Relaxed crystal structures

BaSrNp2O6 (Cmmm), relaxed in r2SCAN:
{"group": "Cmmm", "cell": {"a": 8.621, "b": 8.673, "c": 4.452}, "sites": [["Ba", "2a", 0, 0, 0], ["Sr", "2b", 0.5, 0, 0], ["Np", "4f", 0.25, 0.25, 0.5], ["O", "4e", 0.25, 0.25, 0], ["O", "4h", 0.3193, 0, 0.5], ["O", "4j", 0, 0.1865, 0.5]]}

BaSrPb2O6 (P21/m), relaxed in r2SCAN:
{"group": "P2_1/m", "cell": {"a": 6.028, "b": 8.474, "c": 6, "beta": 89.82}, "sites": [["Sr", "2e", 0.0378, 0.25, 0.9901], ["Ba", "2e", 0.5283, 0.25, 0.5055], ["Pb", "2c", 0, 0, 0.5], ["Pb", "2b", 0.5, 0, 0], ["O", "2e", 0.4608, 0.25, 0.0682], ["O", "2e", 0.9942, 0.25, 0.4114], ["O", "4f", 0.2812, 0.0379, 0.7174], ["O", "4f", 0.7901, 0.0468, 0.7915]]}

BaSrTh2O6 (P21/m), relaxed in r2SCAN:
{"group": "P2_1/m", "cell": {"a": 6.352, "b": 8.911, "c": 6.237, "beta": 89.88}, "sites": [["Sr", "2e", 0.0404, 0.25, 0.9883], ["Ba", "2e", 0.5385, 0.25, 0.5093], ["Th", "2c", 0, 0, 0.5], ["Th", "2b", 0.5, 0, 0], ["O", "2e", 0.4421, 0.25, 0.0934], ["O", "2e", 0.9724, 0.25, 0.3852], ["O", "4f", 0.2965, 0.05, 0.7023], ["O", "4f", 0.8004, 0.0622, 0.8008]]}

BaSrTh2O6 (R3), relaxed in r2SCAN:
{"group": "R3", "cell": {"a": 6.306, "c": 15.612}, "sites": [["Sr", "3a", 0, 0, 0.276], ["Ba", "3a", 0, 0, 0.759], ["Th", "3a", 0, 0, -0.0018], ["Th", "3a", 0, 0, 0.5014], ["O", "9b", 0.3999, 0.0139, 0.2414], ["O", "9b", 0.5972, 0.0233, 0.7372]]}

BaSrTh2O6 (R32), relaxed in r2SCAN:
{"group": "R32", "cell": {"a": 6.338, "c": 15.416}, "sites": [["Sr", "3a", 0, 0, 0], ["Ba", "3b", 0, 0, 0.5], ["Th", "6c", 0, 0, 0.251], ["O", "9d", 0.3921, 0, 0], ["O", "9e", 0.5874, 0, 0.5]]}

RaSrTh2O6 (P21/m), relaxed in r2SCAN:
{"group": "P2_1/m", "cell": {"a": 6.368, "b": 8.992, "c": 6.297, "beta": 89.92}, "sites": [["Sr", "2e", 0.0338, 0.25, 0.9951], ["Ra", "2e", 0.5311, 0.25, 0.5067], ["Th", "2c", 0, 0, 0.5], ["Th", "2b", 0.5, 0, 0], ["O", "2e", 0.4368, 0.25, 0.0742], ["O", "2e", 0.9921, 0.25, 0.3934], ["O", "4f", 0.2972, 0.0356, 0.7017], ["O", "4f", 0.8017, 0.06, 0.8019]]}

RbSrPa2O6 (P21/m), relaxed in r2SCAN:
{"group": "P2_1/m", "cell": {"a": 6.215, "b": 8.662, "c": 6.18, "beta": 89.47}, "sites": [["Sr", "2e", 0.0299, 0.25, -0.006], ["Rb", "2e", 0.5152, 0.25, 0.5052], ["Pa", "2c", 0, 0, 0.5], ["Pa", "2b", 0.5, 0, 0], ["O", "2e", 0.4477, 0.25, 0.0553], ["O", "2e", 0.0114, 0.25, 0.4109], ["O", "4f", 0.2625, 0.0282, 0.7366], ["O", "4f", 0.7894, 0.0486, 0.7894]]}

RaSrTh2O6 (Pmc21), relaxed in r2SCAN:
{"group": "Pmc2_1", "cell": {"a": 8.989, "b": 6.267, "c": 6.373}, "sites": [["Sr", "2a", 0, 0.7424, 0.045], ["Ra", "2b", 0.5, 0.759, 0.9711], ["Th", "4c", 0.2407, 0.2486, 0.002], ["O", "2a", 0, 0.8657, 0.4494], ["O", "2b", 0.5, 0.6778, 0.518], ["O", "4c", 0.1844, 0.4536, 0.2978], ["O", "4c", 0.2849, 0.0525, 0.6997]]}

RaSrTh2O6 (R3), relaxed in r2SCAN:
{"group": "R3", "cell": {"a": 6.34, "c": 15.726}, "sites": [["Sr", "3a", 0, 0, 0.278], ["Ra", "3a", 0, 0, 0.7548], ["Th", "3a", 0, 0, -0.0018], ["Th", "3a", 0, 0, 0.5023], ["O", "9b", 0.3992, 0.0086, 0.2445], ["O", "9b", 0.5829, 0.0219, 0.7384]]}

RaSrTh2O6 (Pmn21), relaxed in r2SCAN:
{"group": "Pmn2_1", "cell": {"a": 8.927, "b": 6.399, "c": 6.288}, "sites": [["Sr", "2a", 0, 0.8007, 0.993], ["Ra", "2a", 0, 0.2683, 0.5199], ["Th", "4b", 0.2486, 0.745, 0.5131], ["O", "2a", 0, 0.2029, 0.0936], ["O", "2a", 0, 0.7275, 0.3932], ["O", "4b", 0.1975, 0.0222, 0.7409], ["O", "4b", 0.1916, 0.5514, 0.8166]]}
